Relaxed structures from a DFT study of interstitial Ni in SiC (P63mc)

They can include metastable forms and reference structures, such as a clean host or a free molecule. Learned potentials proposed many of the starting structures, and made any amorphous part.

A periodic cell (C80NiSi80), relaxed in HSE06:
161
Lattice="-6.1558 10.6622 0 7.6948 -2.6655 -10.0772 -12.3116 -5.3311 0" pbc="T T T"
Si -4.619 -2.659 -10.075
Si -1.535 -2.656 -10.075
Si 4.606 -2.668 -10.076
Si -6.15 -0.006 -10.074
Si -4.606 2.664 -10.074
Si -0.006 5.322 -10.076
Ni -9.234 3.553 -8.801
C -6.175 -5.321 -8.192
C -3.077 -5.241 -8.156
C -7.694 -2.666 -8.19
C -4.619 -2.656 -8.186
C -1.535 -2.652 -8.187
C 1.537 -2.662 -8.189
C 4.601 -2.669 -8.188
C -9.233 -0.022 -8.192
C -6.148 -0.007 -8.186
C -3.076 0 -8.188
C 0.002 0.004 -8.19
C 3.074 0.001 -8.191
C -10.853 2.619 -8.157
C -7.614 2.621 -8.155
C -4.601 2.663 -8.185
C -1.535 2.661 -8.189
C 1.54 2.663 -8.191
C -6.135 5.343 -8.189
C -3.075 5.33 -8.188
C -0.009 5.319 -8.188
Si -6.157 -3.547 -7.558
Si 0.001 -3.544 -7.557
Si -7.688 -0.894 -7.558
Si -4.615 -0.888 -7.556
Si -1.535 -0.882 -7.559
Si 1.538 -0.886 -7.561
Si 4.607 -0.892 -7.56
Si -3.069 1.775 -7.557
Si 0.003 1.777 -7.56
Si 3.079 1.777 -7.561
Si -4.607 4.439 -7.556
Si -1.541 4.435 -7.558
Si 1.533 4.436 -7.56
Si -3.086 7.107 -7.558
Si -4.672 -6.189 -7.511
Si -3.077 -3.525 -7.547
Si -9.234 1.714 -7.511
Si -6.129 1.763 -7.546
Si -7.639 4.474 -7.51
Si -0.027 7.092 -7.549
C -7.693 -6.222 -5.666
C -9.232 -3.554 -5.668
C -6.154 -3.554 -5.662
C -3.078 -3.542 -5.655
C -10.773 -0.886 -5.666
C -7.693 -0.888 -5.662
C -4.616 -0.889 -5.661
C -1.539 -0.887 -5.667
C 1.539 -0.889 -5.667
C -12.323 1.77 -5.657
C -6.144 1.771 -5.653
C -3.075 1.775 -5.663
C 0.002 1.778 -5.667
C -4.616 4.441 -5.66
C -1.54 4.44 -5.663
C -6.157 7.109 -5.662
C -3.081 7.107 -5.663
C -9.233 1.773 -5.64
C -10.776 4.444 -5.64
C -7.69 4.445 -5.638
Si -6.161 -5.329 -5.031
Si -7.694 -2.665 -5.043
Si -4.617 -2.663 -5.034
Si -1.539 -2.662 -5.038
Si -9.233 -0.006 -5.031
Si -6.153 -0.002 -5.034
Si -3.078 -0.001 -5.041
Si -0.002 0 -5.048
Si 3.081 -0.001 -5.048
Si -10.781 2.66 -5.036
Si -7.685 2.661 -5.035
Si -4.612 2.664 -5.035
Si -1.538 2.664 -5.043
Si 1.54 2.669 -5.048
Si -9.233 5.34 -5.036
Si -6.149 5.335 -5.028
Si -3.077 5.33 -5.039
Si -0.003 5.329 -5.038
Si -4.618 7.997 -5.043
Si -1.542 7.994 -5.039
C -9.229 -5.333 -3.164
C -10.772 -2.661 -3.164
C -7.693 -2.665 -3.155
C -12.312 0 -3.151
C -3.08 -0.001 -3.153
C -0.004 -0.003 -3.164
C -13.85 2.665 -3.151
C -1.54 2.666 -3.156
C -7.695 7.996 -3.15
C -4.616 7.995 -3.156
C -4.618 -2.665 -3.146
C -9.233 0 -3.147
C -6.156 -0.002 -3.146
C -10.774 2.664 -3.147
C -7.692 2.665 -3.147
C -4.614 2.666 -3.147
C -12.311 5.331 -3.147
C -9.233 5.332 -3.147
C -6.152 5.333 -3.144
C -3.077 5.331 -3.15
Si -10.773 -4.443 -2.552
Si -7.692 -4.44 -2.528
Si -12.314 -1.776 -2.53
Si -9.23 -1.777 -2.528
Si -6.156 -1.777 -2.517
Si -3.078 -1.777 -2.519
Si -13.85 0.888 -2.52
Si -10.773 0.887 -2.518
Si -7.694 0.889 -2.517
Si -4.617 0.888 -2.519
Si -1.543 0.89 -2.531
Si -15.389 3.551 -2.53
Si -12.312 3.554 -2.518
Si -9.233 3.553 -2.52
Si -6.154 3.554 -2.517
Si -3.077 3.554 -2.519
Si -10.771 6.22 -2.517
Si -7.694 6.22 -2.518
Si -4.614 6.22 -2.518
Si -6.155 8.882 -2.53
C -10.772 -4.443 -0.716
C -12.324 -1.765 -0.636
C -9.219 -1.763 -0.634
C -6.156 -1.777 -0.622
C -13.85 0.889 -0.625
C -10.773 0.888 -0.623
C -7.693 0.893 -0.624
C -4.622 0.889 -0.625
C -1.559 0.893 -0.636
C -15.384 3.537 -0.636
C -12.311 3.554 -0.623
C -9.233 3.553 -0.625
C -6.154 3.555 -0.624
C -3.077 3.554 -0.625
C -13.831 6.225 -0.634
C -10.767 6.219 -0.623
C -7.695 6.215 -0.624
C -4.615 6.22 -0.624
C -9.235 8.884 -0.624
C -6.161 8.866 -0.636
Si -7.694 -2.665 0
Si -10.772 -2.606 -0.045
Si -6.158 0.001 0
Si -0.053 -0.031 -0.046
Si -10.771 2.665 0
Si -7.693 2.668 -0.001
Si -4.617 2.666 -0.002
Si -1.539 2.665 -0.003
Si -15.337 5.302 -0.044
Si -9.231 5.328 0
Si -6.154 5.331 -0.002
Si -3.077 5.331 -0.001
Si -10.773 7.996 0.001
Si -4.616 7.997 -0.002
